Relaxed surfaces of AlCuP4 (P41)

Miller indices refer to the conventional cell with roughly a = 5.0 Å, c = 18.2 Å. A slab's termination, or an adsorbate's site, needn't be the most stable one. Unless it was free, the lattice is the bulk crystal's, which may come from another functional.

A (110) slab with H2O added as an adsorbate (12 Al, 12 Cu, 2 H, 1 O and 48 P atoms), relaxed in r2SCAN with the first 52 atoms held:
75
Lattice="7.0752 0 0 0 18.1551 0 0 0 24.8132" pbc="T T F"
P 5.773 3.171 5.703
P 2.394 5.346 6.145
Cu 0.772 3.863 6.224
Al 4.608 4.851 6.808
P 0.039 7.885 7.041
P 5.25 15.754 7.075
P 1.699 15.851 7.352
Cu 6.942 17.161 7.459
P 3.546 10.044 7.584
P 5.322 11.296 7.625
P 5.35 2.347 7.681
P 1.628 2.363 7.693
P 1.807 6.753 7.688
Al 3.499 0.924 7.815
P 1.96 11.319 7.786
P 5.405 6.803 7.88
P 3.555 16.828 7.946
P 7.048 1.044 8.258
Al 0.105 9.918 8.301
Cu 3.566 7.995 8.379
Al 5.979 14.716 9.051
P 1.313 14.721 9.19
P 4.872 12.616 9.307
Cu 2.562 12.85 9.344
Cu 4.588 3.718 9.36
P 2.298 3.55 9.469
Al 1.109 5.595 9.646
P 5.793 5.619 9.677
Cu 3.523 17.427 10.177
Al 6.975 1.069 10.626
P 3.566 8.025 10.66
P 0.079 10.134 10.751
P 1.778 16.07 10.864
P 5.262 16.068 10.923
P 1.803 11.528 11.04
P 5.495 11.516 11.135
P 5.118 2.438 11.178
P 1.734 2.45 11.273
P 1.76 6.993 11.449
P 5.35 6.99 11.39
P 3.459 1.057 11.562
Al 3.638 10.146 11.687
P 7.046 17.103 11.653
Cu 0.014 8.349 12.136
P 4.82 14.697 12.636
Al 2.429 14.672 12.668
P 1.239 12.628 12.844
P 5.741 3.539 13.007
Cu 0.976 3.772 12.97
Cu 6.025 12.796 12.954
P 2.225 5.643 13.123
Al 4.634 5.638 13.262
Cu 7.052 17.068 13.934
Al 3.435 0.844 14.011
P 3.567 10.136 14.072
P 0.021 7.886 14.327
P 5.21 15.879 14.432
P 1.577 2.241 14.527
P 5.309 11.425 14.618
P 1.92 11.461 14.644
P 1.742 15.835 14.629
P 7.067 0.965 14.723
P 5.292 2.221 14.69
P 1.842 6.822 14.947
Cu 3.709 8.09 14.853
P 5.432 6.72 15.218
Al 0.059 10.031 15.165
P 3.507 16.968 15.275
Al 6.041 13.933 15.477
Cu 2.76 12.946 16.131
P 1.154 14.445 16.189
P 4.849 12.275 16.603
O 6.884 10.025 17.046
H 6.183 10.74 17.263
H 6.6 9.183 17.43

A (110) slab with H2O added as an adsorbate (12 Al, 12 Cu, 2 H, 1 O and 48 P atoms), relaxed in r2SCAN with the first 52 atoms held:
75
Lattice="7.0752 0 0 0 18.1551 0 0 0 24.8132" pbc="T T F"
P 5.773 3.171 5.703
P 2.394 5.346 6.145
Cu 0.772 3.863 6.224
Al 4.608 4.851 6.808
P 0.039 7.885 7.041
P 5.25 15.754 7.075
P 1.699 15.851 7.352
Cu 6.942 17.161 7.459
P 3.546 10.044 7.584
P 5.322 11.296 7.625
P 5.35 2.347 7.681
P 1.628 2.363 7.693
P 1.807 6.753 7.688
Al 3.499 0.924 7.815
P 1.96 11.319 7.786
P 5.405 6.803 7.88
P 3.555 16.828 7.946
P 7.048 1.044 8.258
Al 0.105 9.918 8.301
Cu 3.566 7.995 8.379
Al 5.979 14.716 9.051
P 1.313 14.721 9.19
P 4.872 12.616 9.307
Cu 2.562 12.85 9.344
Cu 4.588 3.718 9.36
P 2.298 3.55 9.469
Al 1.109 5.595 9.646
P 5.793 5.619 9.677
Cu 3.523 17.427 10.177
Al 6.975 1.069 10.626
P 3.566 8.025 10.66
P 0.079 10.134 10.751
P 1.778 16.07 10.864
P 5.262 16.068 10.923
P 1.803 11.528 11.04
P 5.495 11.516 11.135
P 5.118 2.438 11.178
P 1.734 2.45 11.273
P 1.76 6.993 11.449
P 5.35 6.99 11.39
P 3.459 1.057 11.562
Al 3.638 10.146 11.687
P 7.046 17.103 11.653
Cu 0.014 8.349 12.136
P 4.82 14.697 12.636
Al 2.429 14.672 12.668
P 1.239 12.628 12.844
P 5.741 3.539 13.007
Cu 0.976 3.772 12.97
Cu 6.025 12.796 12.954
P 2.225 5.643 13.123
Al 4.634 5.638 13.262
Cu 7.062 17.085 13.929
Al 3.431 0.882 14.015
P 3.586 10.161 14.074
P 7.067 7.79 14.361
P 5.229 15.878 14.404
P 1.571 2.262 14.545
Al 0.023 10.047 14.555
P 1.909 11.46 14.626
P 5.253 11.498 14.642
P 1.716 15.826 14.647
P 7.064 0.975 14.717
P 5.293 2.237 14.7
Cu 3.696 8.104 14.842
P 1.853 6.811 14.948
P 5.382 6.693 15.231
P 3.505 16.975 15.223
Cu 2.668 12.974 16.119
Al 5.885 14.324 16.089
P 1.158 14.551 16.329
P 4.762 12.335 16.583
H 4.592 16.138 17.182
O 5.296 15.526 17.515
H 6.018 16.068 17.864

A (110) slab (12 Al, 12 Cu and 48 P atoms), relaxed in r2SCAN with the first 52 atoms held:
72
Lattice="7.0752 0 0 0 18.1551 0 0 0 24.8132" pbc="T T F"
P 5.773 3.171 5.703
P 2.394 5.346 6.145
Cu 0.772 3.863 6.224
Al 4.608 4.851 6.808
P 0.039 7.885 7.041
P 5.25 15.754 7.075
P 1.699 15.851 7.352
Cu 6.942 17.161 7.459
P 3.546 10.044 7.584
P 5.322 11.296 7.625
P 5.35 2.347 7.681
P 1.628 2.363 7.693
P 1.807 6.753 7.688
Al 3.499 0.924 7.815
P 1.96 11.319 7.786
P 5.405 6.803 7.88
P 3.555 16.828 7.946
P 7.048 1.044 8.258
Al 0.105 9.918 8.301
Cu 3.566 7.995 8.379
Al 5.979 14.716 9.051
P 1.313 14.721 9.19
P 4.872 12.616 9.307
Cu 2.562 12.85 9.344
Cu 4.588 3.718 9.36
P 2.298 3.55 9.469
Al 1.109 5.595 9.646
P 5.793 5.619 9.677
Cu 3.523 17.427 10.177
Al 6.975 1.069 10.626
P 3.566 8.025 10.66
P 0.079 10.134 10.751
P 1.778 16.07 10.864
P 5.262 16.068 10.923
P 1.803 11.528 11.04
P 5.495 11.516 11.135
P 5.118 2.438 11.178
P 1.734 2.45 11.273
P 1.76 6.993 11.449
P 5.35 6.99 11.39
P 3.459 1.057 11.562
Al 3.638 10.146 11.687
P 7.046 17.103 11.653
Cu 0.014 8.349 12.136
P 4.82 14.697 12.636
Al 2.429 14.672 12.668
P 1.239 12.628 12.844
P 5.741 3.539 13.007
Cu 0.976 3.772 12.97
Cu 6.025 12.796 12.954
P 2.225 5.643 13.123
Al 4.634 5.638 13.262
Cu 7.046 17.074 13.932
Al 3.434 0.842 14.013
P 3.573 10.123 14.057
P 7.061 7.759 14.366
P 5.206 15.885 14.431
P 1.579 2.244 14.528
Al 0.046 10.006 14.545
P 1.919 11.444 14.622
P 5.268 11.431 14.638
P 1.729 15.833 14.624
P 7.068 0.968 14.727
P 5.292 2.219 14.689
Cu 3.674 8.083 14.855
P 1.84 6.776 14.96
P 5.368 6.68 15.237
P 3.497 16.965 15.272
Al 6.002 13.94 15.512
Cu 2.758 12.949 16.089
P 1.139 14.434 16.174
P 4.83 12.261 16.612
